Relaxed structures from a DFT study of Al on Si's site next to a vacancy of N in Si2N2O (Cmc21)

They can include metastable forms, forms that only their symmetry keeps from distorting, and reference structures, such as a clean host or a free molecule. Many lattices were held, and may come from another functional. Learned potentials proposed many of the starting structures, and made any amorphous part.

A supercell with the defect (1 Al, 63 N, 32 O and 63 Si atoms), relaxed in r2SCAN:
159
Lattice="4.4423 8.2515 -9.7118 -4.4423 -8.2515 -9.7118 -13.327 -2.7505 0" pbc="T T T"
N -1.97 -0.687 -18.666
Al -11.834 -3.813 -17.07
Si -7.359 -0.854 -16.985
Si -1.653 -0.823 -16.981
Si -10.518 -0.871 -16.903
O -8.939 -1.225 -16.695
O -13.442 -3.851 -16.614
N -6.994 0.673 -16.255
N -2.031 0.687 -16.251
N -6.398 -2.077 -16.238
N -2.584 -2.073 -16.247
Si -11.668 -1.889 -14.695
Si -10.408 -4.701 -14.564
Si -7.295 -4.688 -14.557
Si -6.016 -1.926 -14.565
Si -2.882 -1.919 -14.562
Si -7.323 0.825 -14.572
Si -1.543 0.827 -14.618
Si -10.458 0.859 -14.555
O 0.061 1.154 -14.549
O -4.45 -1.585 -14.289
O -8.888 1.186 -14.316
O -8.851 -4.367 -14.238
N -11.33 -3.399 -13.888
N -10.83 -6.191 -13.796
N -6.36 -3.444 -13.818
N -2.495 -3.431 -13.806
N -10.813 -0.664 -13.827
N -6.96 -0.689 -13.821
N -1.926 -0.674 -13.836
N -6.376 2.053 -13.831
N -2.426 2.074 -13.817
Si -11.729 -3.558 -12.199
Si -1.553 -0.831 -12.163
Si -5.991 1.913 -12.159
Si -2.839 1.913 -12.155
Si -10.46 -6.335 -12.13
Si -7.311 -6.338 -12.14
Si -6.007 -3.581 -12.141
Si -2.86 -3.582 -12.129
Si -10.452 -0.819 -12.149
Si -7.308 -0.825 -12.141
Si -1.575 4.676 -12.142
Si 1.567 4.682 -12.135
O -13.299 -3.897 -11.968
O -8.885 -6.663 -11.884
O -4.435 -3.892 -11.876
O -8.882 -1.141 -11.89
O -4.415 1.578 -11.934
O -0.003 4.354 -11.887
N -15.284 -7.585 -11.355
N -11.398 -7.572 -11.376
N -10.824 -4.805 -11.411
N -6.939 -4.822 -11.393
N -11.376 -2.064 -11.408
N -6.387 -2.07 -11.392
N -2.471 -2.07 -11.386
N -10.828 0.688 -11.393
N -6.925 0.683 -11.389
N -1.919 0.673 -11.394
N -6.354 3.425 -11.413
N -2.489 3.423 -11.393
N 1.941 6.187 -11.381
Si -16.219 -10.192 -9.722
Si -14.935 -7.453 -9.67
Si -11.785 -7.439 -9.706
Si -6.034 -7.43 -9.706
Si -10.469 -4.674 -9.73
Si -7.32 -4.674 -9.723
Si -11.74 -1.925 -9.728
Si -6.015 -1.922 -9.719
Si -2.864 -1.923 -9.716
Si -10.457 0.833 -9.717
Si -7.306 0.835 -9.715
Si -1.555 0.818 -9.72
Si -5.998 3.578 -9.736
Si -2.855 3.563 -9.719
Si -1.592 6.323 -9.707
Si 1.553 6.326 -9.712
O -4.463 -7.106 -9.461
O -8.894 -4.357 -9.478
O -4.439 -1.597 -9.482
O 0.016 1.145 -9.48
O -8.883 1.165 -9.476
O -4.425 3.877 -9.474
O -0.02 6.656 -9.468
O -13.359 -7.141 -9.438
N -10.866 -6.181 -8.971
N -6.965 -6.184 -8.966
N -11.379 -3.43 -8.966
N -6.392 -3.433 -8.966
N -10.819 -0.682 -8.968
N -6.941 -0.68 -8.963
N -1.934 -0.688 -8.958
N -6.382 2.074 -8.952
N -2.466 2.062 -8.962
N -6.94 4.814 -9.04
N -1.951 4.812 -8.957
N 1.924 4.813 -8.96
N -15.337 -8.958 -8.882
N -11.425 -8.954 -8.948
N -2.516 -3.435 -8.947
Si -10.502 -6.333 -7.297
Si -7.362 -6.319 -7.297
Si -11.75 -3.576 -7.291
Si -6.031 -3.58 -7.291
Si -2.891 -3.572 -7.278
Si -10.459 -0.823 -7.29
Si -7.311 -0.827 -7.288
Si -1.56 -0.835 -7.285
Si -5.952 1.886 -7.284
Si -2.842 1.898 -7.291
Si -1.593 4.66 -7.283
Si 1.539 4.662 -7.287
O -8.931 -6.655 -7.06
O -4.394 1.476 -7.087
O -13.318 -3.927 -7.047
O -4.459 -3.909 -7.03
O -8.886 -1.143 -7.04
O -0.027 4.304 -7.04
N -15.291 -7.566 -6.512
N -10.832 -4.82 -6.534
N -6.965 -4.816 -6.541
N -11.383 -2.066 -6.535
N -6.391 -2.07 -6.534
N -2.502 -2.066 -6.527
N -10.837 0.687 -6.536
N -6.924 0.673 -6.531
N -1.896 0.679 -6.529
N -6.247 3.375 -6.504
N -2.528 3.42 -6.53
Si -10.448 -4.683 -4.862
Si -7.295 -4.679 -4.859
Si -11.738 -1.925 -4.856
Si -6.02 -1.917 -4.86
Si -2.877 -1.91 -4.854
Si -10.456 0.834 -4.864
Si -7.308 0.83 -4.861
Si -1.549 0.819 -4.851
O -8.872 -4.383 -4.602
O -4.448 -1.58 -4.615
O 0.019 1.147 -4.591
O -8.882 1.164 -4.63
N -11.365 -3.435 -4.106
N -6.381 -3.428 -4.106
N -2.514 -3.419 -4.096
N -10.816 -0.675 -4.107
N -6.951 -0.683 -4.101
N -1.932 -0.687 -4.099
N -2.482 2.053 -4.099
Si -11.742 -3.582 -2.432
Si -10.464 -0.825 -2.43
Si -7.322 -0.829 -2.428
Si -1.562 -0.832 -2.423
O -13.316 -3.919 -2.185
O -8.893 -1.156 -2.177
N -11.403 -2.055 -1.691
N -6.397 -2.071 -1.672
N -1.941 0.676 -1.672
